Relaxed point defects in Ti3N2 (R-3c)

Each is one defect in a periodic cell, named by the atoms that it adds and removes. Nearby atoms may have rearranged, and its site needn't be the most stable one. Unless it was free, the lattice is the bulk crystal's, which may come from another functional.

One interstitial N atom (N33Ti48), relaxed in r2SCAN with the lattice free:
81
Lattice="5.1624 8.9416 0 0 -17.8832 0 0 -29.8053 -9.6614" pbc="T T T"
N 0.004 -44.713 -9.561
N 2.583 -31.295 -9.561
N 5.16 -26.828 -9.561
Ti 0.888 -40.288 -8.455
Ti 0.914 -37.266 -8.465
Ti 3.421 -35.821 -8.459
Ti 0.827 -34.234 -8.459
Ti 3.498 -32.781 -8.459
Ti 0.83 -31.34 -8.465
Ti 3.412 -29.763 -8.451
Ti 0.916 -28.314 -8.451
Ti 3.419 -26.877 -8.451
Ti 0.841 -25.289 -8.465
Ti 3.471 -23.8 -8.455
Ti 3.388 -20.865 -8.455
N 0.012 -38.759 -7.359
N 2.582 -34.279 -7.362
N 2.585 -25.323 -7.359
N 5.149 -20.871 -7.359
N 2.582 -22.357 -7.252
N 2.582 -28.318 -7.142
N 0.015 -23.842 -7.145
N 5.152 -23.837 -7.145
N 2.58 -19.391 -7.145
Ti 1.753 -32.834 -6.053
Ti 1.746 -17.837 -6.053
Ti 4.249 -16.4 -6.053
Ti 1.666 -29.816 -6.045
Ti 4.338 -28.362 -6.045
Ti 1.743 -26.775 -6.045
Ti 4.251 -25.331 -6.039
Ti 1.777 -23.849 -6.049
Ti 4.277 -22.309 -6.049
Ti 1.693 -20.913 -6.049
Ti 4.324 -19.424 -6.039
Ti 4.335 -13.373 -6.039
N 0.005 -17.885 -4.943
N 5.161 -17.883 -4.943
N 2.581 -13.419 -4.943
N 2.582 -22.357 -4.788
N 2.574 -25.33 -4.734
N 0.012 -20.863 -4.734
N 5.161 -20.877 -4.734
N 2.582 -16.396 -4.746
Ti 0.83 -25.381 -3.623
Ti 0.911 -22.337 -3.586
Ti 3.435 -20.919 -3.586
Ti 0.84 -19.327 -3.623
Ti 3.489 -17.886 -3.635
Ti 0.838 -16.436 -3.635
Ti 3.42 -14.865 -3.635
Ti 0.915 -13.421 -3.623
Ti 3.417 -11.976 -3.64
Ti 0.83 -10.386 -3.64
Ti 3.5 -8.941 -3.64
Ti 3.401 -5.931 -3.586
N 2.582 -10.435 -2.585
N 2.583 -19.37 -2.515
N 0.007 -14.909 -2.515
N 5.158 -14.908 -2.515
N 0.007 -17.883 -2.328
N 2.582 -13.422 -2.328
N 2.582 -4.474 -2.258
N 5.158 0.001 -2.328
Ti 1.729 -11.872 -1.257
Ti 4.254 -10.455 -1.257
Ti 1.764 -8.977 -1.257
Ti 1.745 -17.927 -1.208
Ti 1.675 -14.905 -1.208
Ti 4.325 -13.465 -1.22
Ti 4.335 -7.41 -1.22
Ti 1.665 -5.967 -1.202
Ti 4.334 -4.522 -1.202
Ti 1.748 -2.932 -1.202
Ti 4.249 -1.487 -1.22
Ti 4.327 1.528 -1.208
N 0.003 -11.914 -0.109
N 2.582 -10.435 -0.055
N 2.591 -7.462 -0.109
N 2.582 1.487 -0.097
N 5.153 5.955 -0.109
